Relaxed structures from a DFT study of these cases:
- bis(acetylacetonato)dicarbonylruthenium adsorbed on amorphous SiO2 with 4.1 OH per nm²
- the reaction O-H* + Ru(acac)2(CO)2 → O-Ru(acac)(CO)2* + Hacac (Ru(acac)2(CO)2 = bis(acetylacetonato)dicarbonylruthenium) on amorphous SiO2 with 4.1 OH per nm²
- the reaction Ru(acac)2(CO)2 → Ru(acac)2(CO)* + CO (Ru(acac)2(CO)2 = bis(acetylacetonato)dicarbonylruthenium) on amorphous SiO2 with 4.1 OH per nm²

They can include metastable forms and reference structures, such as a clean host or a free molecule. Learned potentials proposed many of the starting structures, and made any amorphous part.

A slab (C12H26O66RuSi29), relaxed in r2SCAN+rVV10 with the first 34 atoms held:
134
Lattice="12.0481 0 0 -0.1842 12.0409 0 0 0 32.5" pbc="T T F"
H 6.495 8.504 6
H 1.397 2.37 6.221
H 5.891 4.253 6.189
H 11.44 11.547 6.236
O 0.269 11.59 6.618
O 0.771 2.226 6.933
O 8.161 3.645 7.092
H 10.634 4.226 7.212
Si 6.606 3.958 7.436
Si 6.571 8.685 7.449
Si 0.771 0.764 7.654
O 7.192 10.182 7.744
H 2.94 4.14 7.884
Si 9.444 3.98 8.027
O 5.941 2.668 8.148
O 7.549 7.546 8.092
O 5.076 8.57 8.086
O 2.237 0.405 8.21
O 6.488 5.182 8.481
O 9.145 0.083 8.704
O 11.695 0.874 8.784
O 9.067 5.368 8.81
O 3.884 10.753 8.875
O 9.703 2.679 8.951
Si 7.654 6.183 8.968
Si 7.948 10.878 9
Si 3.326 0.06 9.346
Si 10.2 1.178 9.301
Si 4.285 9.267 9.312
O 8.806 9.659 9.647
O 2.968 8.441 9.835
O 6.863 11.426 10.101
O 5.329 9.28 10.562
O 2.308 11.819 10.685
Si 3.019 4.303 9.326
O 3.021 5.898 9.459
O 4.47 1.164 9.66
Si 5.365 2.514 9.669
O 4.382 3.745 9.99
O 1.799 3.613 10.14
O 7.323 6.422 10.535
Si 2.849 7.022 10.575
O 6.529 2.614 10.807
O 10.351 1.102 10.904
Si 9.194 9.477 11.218
O 1.403 6.782 11.279
O 11.724 3.292 11.532
O 10.67 10.023 11.514
Si 1.29 3.323 11.65
O 4.13 7.031 11.583
O 9.005 7.961 11.715
Si 7.105 11.492 11.705
O 9.037 3.183 11.771
Si 10.451 2.375 11.914
Si 4.965 8.4 11.912
Si 7.607 2.435 12.011
Si 7.662 7.08 11.966
Si 2.004 0.289 12.132
O 7.963 0.86 12.053
O 8.165 10.354 12.103
O 1.949 1.924 12.181
O 0.327 11.809 12.389
O 6.409 7.988 12.495
O 1.694 4.575 12.64
O 5.858 11.321 12.721
Si 1.174 6.126 12.753
Si 11.398 10.613 12.831
O 3.975 9.26 12.851
O 7.954 6.035 13.158
O 2.769 11.632 13.255
O 10.737 1.864 13.409
O 11.723 6.129 13.383
O 0.208 9.353 13.378
O 7.118 2.775 13.514
O 1.954 7.2 13.708
Si 3.377 10.289 13.948
O 10.329 11.272 13.881
Si 1.164 8.485 14.358
Si 5.964 11.276 14.371
Si 10.328 0.75 14.511
H 8.026 10.405 14.504
H 2.195 3.104 14.59
Si 8.281 6.405 14.719
O 9.729 7.155 14.75
O 6.246 0.728 14.936
O 8.781 1.059 14.874
H 1.727 1.433 14.88
Si 7.369 1.888 14.881
Si 11.231 6.599 14.883
O 2.285 9.518 14.876
O 7.139 10.26 14.856
O 4.575 10.692 14.935
H 3.444 1.906 14.979
C 2.421 2.216 15.185
H 7.038 8.244 15.154
O 7.145 7.313 15.398
O 0.159 7.795 15.432
O 8.434 5.027 15.575
O 11.289 0.808 15.794
O 11.235 5.353 15.92
H 9.315 4.903 15.966
H 11.793 1.591 16.083
H 7.505 3.697 16.114
O 7.13 2.797 16.175
C 2.203 2.538 16.624
H 11.898 5.296 16.641
O 0.959 2.634 16.948
H 4.276 2.605 16.984
C 3.307 2.725 17.45
H 2.231 7.097 17.644
H 0.637 7.807 17.82
O 9.502 3.35 17.984
O 0.741 5.094 18.187
C 10.6 3.253 18.303
C 1.451 7.33 18.371
C 3.302 3.059 18.81
Ru 0.33 3.153 18.834
H 5.46 3.074 18.86
C 0.956 6.067 19.001
H 1.83 8.032 19.11
C 0.086 1.383 19.344
O 2.268 3.232 19.531
C 4.611 3.239 19.518
O 11.988 0.293 19.661
H 4.655 4.251 19.927
H 4.659 2.551 20.364
C 0.747 6.029 20.377
O 11.949 3.814 20.726
H 0.977 6.936 20.918
C 0.215 4.975 21.135
C -0.059 5.202 22.594
H 10.911 5.309 22.738
H 0.432 6.096 22.97
H 0.259 4.33 23.165

A slab (C12H26O66RuSi29), relaxed in r2SCAN+rVV10 with the first 34 atoms held:
134
Lattice="12.0481 0 0 -0.1842 12.0409 0 0 0 32.5" pbc="T T F"
H 6.495 8.504 6
H 1.397 2.37 6.221
H 5.891 4.253 6.189
H 11.44 11.547 6.236
O 0.269 11.59 6.618
O 0.771 2.226 6.933
O 8.161 3.645 7.092
H 10.634 4.226 7.212
Si 6.606 3.958 7.436
Si 6.571 8.685 7.449
Si 0.771 0.764 7.654
O 7.192 10.182 7.744
H 2.94 4.14 7.884
Si 9.444 3.98 8.027
O 5.941 2.668 8.148
O 7.549 7.546 8.092
O 5.076 8.57 8.086
O 2.237 0.405 8.21
O 6.488 5.182 8.481
O 9.145 0.083 8.704
O 11.695 0.874 8.784
O 9.067 5.368 8.81
O 3.884 10.753 8.875
O 9.703 2.679 8.951
Si 7.654 6.183 8.968
Si 7.948 10.878 9
Si 3.326 0.06 9.346
Si 10.2 1.178 9.301
Si 4.285 9.267 9.312
O 8.806 9.659 9.647
O 2.968 8.441 9.835
O 6.863 11.426 10.101
O 5.329 9.28 10.562
O 2.308 11.819 10.685
Si 3.014 4.287 9.328
O 3.002 5.882 9.466
O 4.471 1.163 9.66
Si 5.366 2.512 9.666
O 4.384 3.744 9.991
O 1.804 3.563 10.132
O 7.321 6.416 10.537
Si 2.842 7.02 10.568
O 6.538 2.612 10.793
O 10.346 1.089 10.903
Si 9.198 9.47 11.215
O 1.387 6.804 11.257
O 11.726 3.266 11.54
O 10.681 9.994 11.508
Si 1.292 3.303 11.648
O 4.125 7.027 11.575
O 9.001 7.956 11.713
Si 7.107 11.487 11.704
O 9.044 3.172 11.78
Si 10.453 2.351 11.926
Si 4.96 8.395 11.908
Si 7.61 2.43 11.999
Si 7.659 7.077 11.967
Si 2.007 0.279 12.144
O 7.962 0.855 12.054
O 8.17 10.35 12.101
O 1.949 1.916 12.221
O 0.336 11.776 12.385
O 6.403 7.983 12.494
O 1.695 4.585 12.592
Si 1.168 6.13 12.721
O 5.861 11.318 12.722
Si 11.402 10.587 12.83
O 3.975 9.256 12.85
O 7.955 6.045 13.169
O 2.773 11.625 13.268
O 10.732 1.829 13.417
O 11.723 6.127 13.357
O 0.189 9.328 13.413
O 7.095 2.773 13.493
O 1.961 7.191 13.682
O 10.316 11.253 13.854
Si 3.373 10.275 13.953
Si 1.165 8.453 14.372
Si 5.96 11.276 14.37
Si 10.308 0.714 14.515
H 2.971 3.656 14.546
H 8.022 10.397 14.467
Si 8.285 6.426 14.727
O 9.743 7.152 14.764
O 6.231 0.73 14.943
O 8.76 1.06 14.868
Si 7.35 1.894 14.86
Si 11.235 6.557 14.872
O 2.287 9.495 14.879
O 7.148 10.274 14.858
O 4.579 10.678 14.938
H 7.047 8.274 15.157
H 2.269 5.098 15.322
O 7.158 7.345 15.406
O 0.192 7.718 15.445
C 2.83 4.181 15.49
O 8.409 5.06 15.607
O 11.259 0.723 15.799
H 3.822 4.449 15.862
H 9.322 4.872 15.897
O 11.153 5.273 15.85
H 7.5 3.741 16.038
O 7.141 2.834 16.136
H 3.595 1.803 16.232
H 11.929 4.811 16.243
C 2.149 3.314 16.503
H 11.101 1.259 16.605
C 2.729 2.09 16.816
O 1.061 3.776 17.019
H 3.522 11.719 17.139
H 1.85 11.158 17.221
H 8.79 0.77 17.443
C 2.252 1.151 17.743
C 2.597 11.792 17.706
O 10.857 2.174 18.044
H 8.738 6.389 18.051
C 8.663 1.379 18.339
H 7.636 1.722 18.405
C 9.646 2.504 18.353
O 1.379 1.363 18.645
C 9.255 3.79 18.7
H 10.255 7.038 18.741
H 2.737 11.416 18.719
H 8.193 3.97 18.808
C 10.102 4.911 18.803
C 9.485 6.277 18.839
Ru 0.428 3.153 18.916
O 11.369 4.885 18.898
H 8.896 0.737 19.195
C 1.9 3.983 19.677
H 8.969 6.414 19.793
O 2.809 4.493 20.153
C 11.91 2.645 20.605
O 11.579 2.327 21.655

A slab (C12H26O66RuSi29), relaxed in r2SCAN+rVV10 with the first 34 atoms held:
134
Lattice="12.0481 0 0 -0.1842 12.0409 0 0 0 32.5" pbc="T T F"
H 6.495 8.504 6
H 1.397 2.37 6.221
H 5.891 4.253 6.189
H 11.44 11.547 6.236
O 0.269 11.59 6.618
O 0.771 2.226 6.933
O 8.161 3.645 7.092
H 10.634 4.226 7.212
Si 6.606 3.958 7.436
Si 6.571 8.685 7.449
Si 0.771 0.764 7.654
O 7.192 10.182 7.744
H 2.94 4.14 7.884
Si 9.444 3.98 8.027
O 5.941 2.668 8.148
O 7.549 7.546 8.092
O 5.076 8.57 8.086
O 2.237 0.405 8.21
O 6.488 5.182 8.481
O 9.145 0.083 8.704
O 11.695 0.874 8.784
O 9.067 5.368 8.81
O 3.884 10.753 8.875
O 9.703 2.679 8.951
Si 7.654 6.183 8.968
Si 7.948 10.878 9
Si 3.326 0.06 9.346
Si 10.2 1.178 9.301
Si 4.285 9.267 9.312
O 8.806 9.659 9.647
O 2.968 8.441 9.835
O 6.863 11.426 10.101
O 5.329 9.28 10.562
O 2.308 11.819 10.685
Si 3.017 4.292 9.329
O 3.031 5.889 9.445
O 4.472 1.162 9.66
Si 5.367 2.513 9.67
O 4.384 3.742 9.994
O 1.807 3.593 10.153
O 7.316 6.419 10.534
Si 2.853 7.015 10.558
O 6.527 2.619 10.812
O 10.344 1.092 10.902
O 1.404 6.77 11.242
Si 9.195 9.47 11.216
O 11.729 3.264 11.548
O 10.68 9.995 11.503
O 4.134 7.029 11.566
Si 1.296 3.309 11.668
O 8.996 7.956 11.715
Si 7.104 11.487 11.706
O 9.038 3.177 11.779
Si 10.448 2.358 11.918
Si 4.962 8.399 11.909
O 7.96 0.857 12.046
Si 7.607 2.431 12.013
Si 7.655 7.074 11.966
Si 2.007 0.283 12.14
O 8.173 10.355 12.104
O 1.959 1.917 12.218
O 0.327 11.796 12.37
O 6.403 7.983 12.498
O 1.686 4.575 12.634
Si 1.166 6.124 12.717
O 5.861 11.315 12.728
Si 11.424 10.582 12.812
O 3.972 9.254 12.852
O 7.942 6.027 13.157
H 4.431 4.143 13.286
O 11.699 6.157 13.296
O 2.759 11.618 13.269
O 10.713 1.824 13.41
O 0.243 9.337 13.362
O 7.115 2.759 13.52
O 1.956 7.189 13.669
H 4.16 5.849 13.753
O 10.357 11.223 13.875
Si 3.368 10.271 13.955
C 4.484 4.87 14.095
H 5.532 4.957 14.398
Si 1.175 8.453 14.357
Si 5.953 11.269 14.379
Si 10.295 0.688 14.48
H 8.007 10.378 14.51
Si 8.283 6.401 14.716
O 9.727 7.156 14.724
O 8.747 0.975 14.831
H 3.843 2.396 14.809
Si 11.225 6.572 14.814
O 6.223 0.723 14.948
Si 7.368 1.861 14.881
O 2.29 9.49 14.89
O 7.121 10.246 14.866
O 4.566 10.681 14.943
H 7 8.214 15.165
C 3.697 4.459 15.299
O 7.143 7.289 15.409
O 0.152 7.751 15.401
C 3.478 3.1 15.545
O 8.462 5.028 15.575
H 1.827 0.843 15.708
O 11.243 0.754 15.787
O 11.244 5.27 15.782
H 9.381 4.887 15.869
O 3.301 5.417 16.045
H 7.567 3.684 16.104
O 7.251 2.764 16.188
H 11.243 1.552 16.32
H 3.351 0.534 16.532
H 11.894 5.292 16.533
C 2.419 1.103 16.587
C 2.736 2.571 16.605
H 1.871 0.82 17.483
H 3.516 9.731 17.516
O 2.293 3.214 17.618
H 10.618 7.532 17.565
O 0.901 5.762 17.762
Ru 2.906 5.132 18.054
O 3.459 7.1 18.228
C 4.657 4.614 18.348
C 0.475 6.864 18.282
C 11.033 7 18.425
H 10.561 6.021 18.489
C 2.66 8.052 18.475
C 3.301 9.406 18.538
O 5.748 4.339 18.56
C 1.271 7.937 18.662
H 0.752 8.819 19.011
H 2.655 10.144 19.008
H 4.252 9.344 19.066
H 10.787 7.582 19.312
C 2.552 4.923 19.866
O 2.344 4.777 20.984

A slab (C12H26O66RuSi29), relaxed in r2SCAN+rVV10 with the first 34 atoms held:
134
Lattice="12.0481 0 0 -0.1842 12.0409 0 0 0 32.5" pbc="T T F"
H 6.495 8.504 6
H 1.397 2.37 6.221
H 5.891 4.253 6.189
H 11.44 11.547 6.236
O 0.269 11.59 6.618
O 0.771 2.226 6.933
O 8.161 3.645 7.092
H 10.634 4.226 7.212
Si 6.606 3.958 7.436
Si 6.571 8.685 7.449
Si 0.771 0.764 7.654
O 7.192 10.182 7.744
H 2.94 4.14 7.884
Si 9.444 3.98 8.027
O 5.941 2.668 8.148
O 7.549 7.546 8.092
O 5.076 8.57 8.086
O 2.237 0.405 8.21
O 6.488 5.182 8.481
O 9.145 0.083 8.704
O 11.695 0.874 8.784
O 9.067 5.368 8.81
O 3.884 10.753 8.875
O 9.703 2.679 8.951
Si 7.654 6.183 8.968
Si 7.948 10.878 9
Si 3.326 0.06 9.346
Si 10.2 1.178 9.301
Si 4.285 9.267 9.312
O 8.806 9.659 9.647
O 2.968 8.441 9.835
O 6.863 11.426 10.101
O 5.329 9.28 10.562
O 2.308 11.819 10.685
Si 3.013 4.29 9.327
O 3.003 5.885 9.466
O 4.472 1.163 9.66
Si 5.364 2.514 9.667
O 4.381 3.743 9.991
O 1.798 3.57 10.128
O 7.315 6.417 10.535
Si 2.844 7.021 10.571
O 6.535 2.617 10.798
O 10.35 1.094 10.904
Si 9.192 9.468 11.217
O 1.393 6.806 11.265
O 10.675 9.992 11.516
Si 1.295 3.308 11.647
O 11.727 3.274 11.554
O 4.128 7.028 11.576
O 8.992 7.954 11.714
Si 7.103 11.488 11.705
O 9.043 3.175 11.782
Si 10.453 2.357 11.924
Si 4.956 8.4 11.911
O 7.961 0.857 12.049
Si 7.608 2.432 12.002
Si 7.648 7.077 11.966
Si 2.003 0.276 12.14
O 8.17 10.354 12.105
O 1.943 1.913 12.205
O 0.33 11.775 12.379
O 6.4 7.992 12.494
O 1.708 4.585 12.595
Si 1.173 6.128 12.728
O 5.857 11.321 12.723
O 3.964 9.26 12.847
Si 11.413 10.574 12.831
O 7.927 6.037 13.166
O 11.717 6.127 13.338
O 2.757 11.624 13.273
O 10.728 1.827 13.417
O 0.204 9.315 13.399
O 7.105 2.768 13.502
O 1.962 7.176 13.7
O 10.35 11.24 13.884
Si 3.361 10.272 13.958
Si 1.163 8.44 14.379
Si 5.946 11.274 14.374
Si 10.301 0.704 14.502
H 8.005 10.386 14.476
H 2.713 2.84 14.6
H 0.991 3.292 14.733
Si 8.258 6.434 14.721
O 9.714 7.166 14.723
Si 11.202 6.563 14.844
O 6.225 0.729 14.941
O 8.755 1.018 14.852
Si 7.359 1.873 14.858
O 2.279 9.489 14.885
O 7.128 10.264 14.859
O 4.565 10.68 14.938
H 7.019 8.283 15.155
C 1.856 2.895 15.265
O 7.125 7.35 15.393
O 0.162 7.713 15.433
H 1.594 1.878 15.578
O 8.399 5.077 15.616
O 11.239 0.76 15.814
O 11.096 5.27 15.807
H 9.328 4.923 15.887
H 7.545 3.725 16.024
O 7.21 2.809 16.147
H 4.215 3.377 16.333
H 11.875 4.841 16.25
H 11.12 1.436 16.494
C 2.141 3.701 16.49
C 3.44 3.808 16.953
O 1.097 4.217 17.057
H 5.693 5.454 17.79
H 5.894 3.719 17.981
C 3.875 4.42 18.147
H 1.758 0.345 18.27
H 8.592 2.611 18.267
H 8.711 4.389 18.348
C 5.349 4.584 18.358
O 0.876 7.724 18.604
H 10.501 1.269 18.691
H -0.027 11.771 18.742
C 11.156 2.126 18.788
C 10.533 3.384 18.831
C 9.035 3.451 18.798
C 0.952 6.593 18.77
O 11.106 4.516 18.929
C 0.946 0.434 18.996
C 0.467 1.855 19.019
Ru 1.091 4.76 19.065
O 3.142 4.863 19.083
O 1.366 2.72 19.262
H 5.561 4.751 19.411
H 8.668 3.436 19.828
H 1.365 0.18 19.971
C 1.022 5.068 20.893
O 0.988 5.25 22.023

A slab (C12H26O66RuSi29), relaxed in r2SCAN+rVV10 with the first 34 atoms held:
134
Lattice="12.0481 0 0 -0.1842 12.0409 0 0 0 32.5" pbc="T T F"
H 6.495 8.504 6
H 1.397 2.37 6.221
H 5.891 4.253 6.189
H 11.44 11.547 6.236
O 0.269 11.59 6.618
O 0.771 2.226 6.933
O 8.161 3.645 7.092
H 10.634 4.226 7.212
Si 6.606 3.958 7.436
Si 6.571 8.685 7.449
Si 0.771 0.764 7.654
O 7.192 10.182 7.744
H 2.94 4.14 7.884
Si 9.444 3.98 8.027
O 5.941 2.668 8.148
O 7.549 7.546 8.092
O 5.076 8.57 8.086
O 2.237 0.405 8.21
O 6.488 5.182 8.481
O 9.145 0.083 8.704
O 11.695 0.874 8.784
O 9.067 5.368 8.81
O 3.884 10.753 8.875
O 9.703 2.679 8.951
Si 7.654 6.183 8.968
Si 7.948 10.878 9
Si 3.326 0.06 9.346
Si 10.2 1.178 9.301
Si 4.285 9.267 9.312
O 8.806 9.659 9.647
O 2.968 8.441 9.835
O 6.863 11.426 10.101
O 5.329 9.28 10.562
O 2.308 11.819 10.685
Si 3.022 4.295 9.325
O 3.035 5.892 9.439
O 4.471 1.163 9.659
Si 5.365 2.512 9.668
O 4.386 3.745 9.991
O 1.811 3.596 10.148
O 7.321 6.418 10.536
Si 2.859 7.013 10.556
O 6.525 2.615 10.809
O 10.347 1.1 10.902
O 1.406 6.761 11.236
Si 9.191 9.477 11.222
O 11.723 3.289 11.525
O 10.665 10.01 11.545
O 4.134 7.022 11.57
Si 1.291 3.305 11.656
O 8.996 7.961 11.716
Si 7.102 11.493 11.705
O 9.029 3.19 11.761
Si 10.443 2.381 11.898
Si 4.954 8.4 11.91
O 7.961 0.863 12.049
Si 7.603 2.436 12.009
Si 7.651 7.083 11.966
Si 2.004 0.268 12.145
O 8.166 10.359 12.106
O 1.929 1.905 12.209
O 0.337 11.76 12.398
O 6.4 7.992 12.494
O 1.694 4.563 12.637
Si 1.175 6.116 12.707
O 5.856 11.321 12.719
O 3.955 9.25 12.843
Si 11.4 10.585 12.867
O 7.94 6.05 13.171
O 11.706 6.119 13.296
O 2.773 11.615 13.262
O 10.71 1.868 13.392
O 0.155 9.305 13.446
O 7.117 2.769 13.517
O 1.952 7.18 13.668
O 10.359 11.283 13.925
Si 3.361 10.266 13.961
H 3.803 1.861 14.327
Si 1.152 8.428 14.383
Si 5.952 11.269 14.369
Si 10.303 0.769 14.497
H 8.037 10.452 14.53
H 3.14 3.504 14.572
Si 8.248 6.442 14.731
O 8.745 1 14.85
Si 11.211 6.525 14.808
O 9.727 7.133 14.769
O 6.225 0.72 14.938
Si 7.356 1.867 14.875
O 2.274 9.473 14.873
O 7.147 10.271 14.857
O 4.585 10.645 14.925
C 3.567 2.629 15.059
H 7.05 8.327 15.114
O 7.137 7.398 15.379
O 0.187 7.636 15.429
H 4.505 2.928 15.538
O 8.336 5.086 15.631
O 11.259 1.123 15.747
H 11.786 4.495 15.71
O 11.114 5.185 15.738
H 9.252 4.867 15.873
C 2.668 2.077 16.125
H 7.484 3.713 16.069
O 7.198 2.782 16.177
O 2.745 0.823 16.319
H 11.155 0.73 16.614
H 1.965 4.026 16.588
O 11.781 10.311 16.656
C 1.865 2.978 16.846
H 4.791 8.74 16.867
C 0.541 10.945 17.177
H 6.284 9.524 17.442
C 5.244 9.306 17.677
O 3.211 10.449 17.69
C 0.989 2.661 17.885
C 4.454 10.555 17.943
Ru 1.843 11.935 18.038
H 0.416 4.734 18.151
H 11.146 3.555 18.296
O 0.786 1.505 18.386
H 5.682 2.677 18.54
C 0.153 3.742 18.51
C 5.114 11.676 18.46
H 5.225 8.682 18.576
H 6.189 11.601 18.553
C 4.713 0.83 18.885
O 3.463 1.089 18.904
C 5.592 1.951 19.353
H 6.592 1.609 19.61
H 0.272 3.699 19.593
C 1.357 11.139 19.644
H 5.132 2.453 20.203
O 1.064 10.651 20.638

A slab (C12H26O66RuSi29), relaxed in r2SCAN+rVV10 with the first 34 atoms held:
134
Lattice="12.0481 0 0 -0.1842 12.0409 0 0 0 32.5" pbc="T T F"
H 6.495 8.504 6
H 1.397 2.37 6.221
H 5.891 4.253 6.189
H 11.44 11.547 6.236
O 0.269 11.59 6.618
O 0.771 2.226 6.933
O 8.161 3.645 7.092
H 10.634 4.226 7.212
Si 6.606 3.958 7.436
Si 6.571 8.685 7.449
Si 0.771 0.764 7.654
O 7.192 10.182 7.744
H 2.94 4.14 7.884
Si 9.444 3.98 8.027
O 5.941 2.668 8.148
O 7.549 7.546 8.092
O 5.076 8.57 8.086
O 2.237 0.405 8.21
O 6.488 5.182 8.481
O 9.145 0.083 8.704
O 11.695 0.874 8.784
O 9.067 5.368 8.81
O 3.884 10.753 8.875
O 9.703 2.679 8.951
Si 7.654 6.183 8.968
Si 7.948 10.878 9
Si 3.326 0.06 9.346
Si 10.2 1.178 9.301
Si 4.285 9.267 9.312
O 8.806 9.659 9.647
O 2.968 8.441 9.835
O 6.863 11.426 10.101
O 5.329 9.28 10.562
O 2.308 11.819 10.685
Si 3.005 4.279 9.326
O 2.963 5.872 9.487
O 4.471 1.164 9.661
Si 5.363 2.516 9.666
O 4.38 3.747 9.99
O 1.796 3.52 10.101
O 7.319 6.414 10.537
Si 2.827 7.026 10.576
O 6.54 2.619 10.79
O 10.354 1.095 10.904
Si 9.194 9.47 11.218
O 1.372 6.839 11.277
O 10.677 9.989 11.523
Si 1.302 3.296 11.628
O 11.733 3.273 11.56
O 4.118 7.027 11.574
O 8.995 7.956 11.713
Si 7.104 11.489 11.704
O 9.048 3.172 11.786
Si 10.458 2.353 11.931
Si 4.955 8.394 11.907
O 7.961 0.858 12.047
Si 7.61 2.433 11.997
Si 7.654 7.076 11.968
Si 2.005 0.27 12.144
O 8.167 10.353 12.103
O 1.943 1.907 12.213
O 0.339 11.757 12.395
O 1.745 4.596 12.529
O 6.398 7.982 12.493
Si 1.185 6.122 12.727
O 5.857 11.323 12.723
Si 11.4 10.574 12.847
O 3.97 9.256 12.851
O 7.95 6.047 13.172
O 2.771 11.623 13.272
O 10.735 1.825 13.423
O 11.757 6.055 13.4
O 0.174 9.307 13.436
O 7.089 2.775 13.488
O 1.969 7.18 13.696
O 10.323 11.253 13.873
Si 3.367 10.269 13.957
Si 1.164 8.436 14.387
Si 5.949 11.284 14.372
Si 10.291 0.716 14.52
H 8.015 10.418 14.467
H 1.011 3.417 14.607
H 2.726 2.967 14.687
Si 8.287 6.436 14.727
O 9.762 7.132 14.75
O 6.21 0.739 14.94
O 8.739 1.046 14.85
Si 7.337 1.896 14.855
Si 11.244 6.519 14.899
O 2.281 9.489 14.884
O 7.143 10.29 14.861
O 4.571 10.678 14.942
H 7.072 8.312 15.139
C 1.919 3.472 15.211
H 2.174 4.528 15.332
O 7.179 7.384 15.396
O 0.202 7.685 15.463
O 8.385 5.075 15.618
O 11.223 0.77 15.82
H 9.298 4.896 15.917
O 11.1 5.262 15.903
H 7.497 3.744 16.035
O 7.152 2.83 16.135
H 3.051 1.355 16.275
H 11.789 4.715 16.346
C 1.613 2.868 16.536
H 10.978 1.177 16.673
C 2.295 1.733 16.95
O 0.663 3.464 17.173
H 8.647 0.492 17.449
H 3.282 11.506 17.49
H 1.715 10.873 18.015
C 2.007 0.944 18.075
H 9.677 6.659 18.184
C 2.471 11.64 18.202
C 8.427 1.087 18.337
H 7.399 1.433 18.298
O 10.637 1.878 18.298
C 9.402 2.213 18.461
H 8.077 5.966 18.546
C 8.959 3.504 18.735
H 7.89 3.656 18.74
C 9.762 4.649 18.863
C 9.119 6.004 18.854
O 1.205 1.237 19.016
O 11.027 4.674 19.005
Ru 0.144 2.991 19.127
H 8.566 0.43 19.201
H 2.832 11.497 19.221
C 1.583 3.945 19.805
H 9.187 6.438 19.855
O 2.475 4.535 20.217
C 11.64 2.586 20.852
O 11.301 2.333 21.916

A slab (C12H26O66RuSi29), relaxed in r2SCAN+rVV10 with the first 34 atoms held:
134
Lattice="12.0481 0 0 -0.1842 12.0409 0 0 0 32.5" pbc="T T F"
H 6.495 8.504 6
H 1.397 2.37 6.221
H 5.891 4.253 6.189
H 11.44 11.547 6.236
O 0.269 11.59 6.618
O 0.771 2.226 6.933
O 8.161 3.645 7.092
H 10.634 4.226 7.212
Si 6.606 3.958 7.436
Si 6.571 8.685 7.449
Si 0.771 0.764 7.654
O 7.192 10.182 7.744
H 2.94 4.14 7.884
Si 9.444 3.98 8.027
O 5.941 2.668 8.148
O 7.549 7.546 8.092
O 5.076 8.57 8.086
O 2.237 0.405 8.21
O 6.488 5.182 8.481
O 9.145 0.083 8.704
O 11.695 0.874 8.784
O 9.067 5.368 8.81
O 3.884 10.753 8.875
O 9.703 2.679 8.951
Si 7.654 6.183 8.968
Si 7.948 10.878 9
Si 3.326 0.06 9.346
Si 10.2 1.178 9.301
Si 4.285 9.267 9.312
O 8.806 9.659 9.647
O 2.968 8.441 9.835
O 6.863 11.426 10.101
O 5.329 9.28 10.562
O 2.308 11.819 10.685
Si 3.017 4.305 9.321
O 3.037 5.901 9.446
O 4.472 1.161 9.657
Si 5.36 2.513 9.666
O 4.373 3.74 9.993
O 1.785 3.63 10.124
O 7.329 6.421 10.539
Si 2.848 7.018 10.564
O 6.518 2.612 10.806
O 10.345 1.102 10.901
O 1.392 6.772 11.248
Si 9.193 9.491 11.226
O 11.714 3.301 11.511
Si 1.279 3.32 11.632
O 4.122 7.027 11.582
O 10.652 10.052 11.569
O 9.023 3.194 11.738
O 9.007 7.972 11.716
Si 7.097 11.497 11.704
Si 10.439 2.386 11.898
Si 4.96 8.397 11.907
Si 7.604 2.439 12.001
Si 7.666 7.089 11.966
Si 2.003 0.29 12.137
O 7.953 0.863 12.061
O 1.95 1.923 12.135
O 8.149 10.354 12.107
O 0.341 11.788 12.419
O 6.403 7.986 12.492
O 1.698 4.575 12.621
Si 1.169 6.122 12.723
O 5.844 11.321 12.713
O 3.971 9.258 12.846
Si 11.374 10.64 12.898
O 7.965 6.064 13.175
O 2.786 11.644 13.259
O 10.704 1.894 13.388
O 11.725 6.091 13.373
O 7.114 2.787 13.502
O 0.126 9.345 13.471
O 1.939 7.213 13.666
H 3.645 3.723 13.813
Si 3.371 10.285 13.941
O 10.345 11.34 13.956
H 4.087 2.05 14.123
Si 1.141 8.463 14.376
Si 5.959 11.277 14.361
H 8.041 10.467 14.503
Si 10.361 0.844 14.578
C 3.878 3.006 14.604
Si 8.268 6.452 14.735
O 9.751 7.135 14.801
O 7.155 10.279 14.841
O 6.256 0.726 14.921
O 8.789 1.123 14.925
Si 7.362 1.906 14.876
O 1.693 2.252 14.946
Si 11.236 6.528 14.879
O 2.275 9.505 14.86
O 4.577 10.68 14.932
H 4.755 3.343 15.149
H 7.07 8.346 15.094
O 7.164 7.423 15.377
H 0.906 2.094 15.531
C 2.704 2.874 15.498
O 0.201 7.682 15.458
O 8.324 5.091 15.627
O 11.353 1.116 15.776
O 11.122 5.257 15.887
H 9.203 4.915 15.999
O 7.044 2.831 16.142
H 7.405 3.737 16.092
H 11.8 4.595 16.074
C 2.743 3.349 16.8
H 8.586 9.867 17.015
O 0.506 2.978 17.245
H 3.691 3.727 17.155
H 9.846 8.618 17.194
H 2.914 11.083 17.163
H -0.018 9.217 17.602
C 9.43 9.53 17.616
C 1.677 3.216 17.7
H 2.277 9.497 17.656
C 11.815 10.272 17.682
C 10.459 10.619 17.711
O 0.995 0.364 17.785
Ru 11.27 1.424 17.813
C 0.866 11.132 17.762
O 9.955 11.786 17.849
C 9.835 2.602 17.901
C 2.251 10.565 17.856
O 9.071 3.444 18.051
H 9.047 9.311 18.617
H 2.63 10.749 18.865
C 1.9 3.336 19.169
H 2.808 3.897 19.386
H 2.017 2.331 19.584
C 11.352 1.533 19.654
H 1.041 3.8 19.652
O 11.394 1.571 20.802
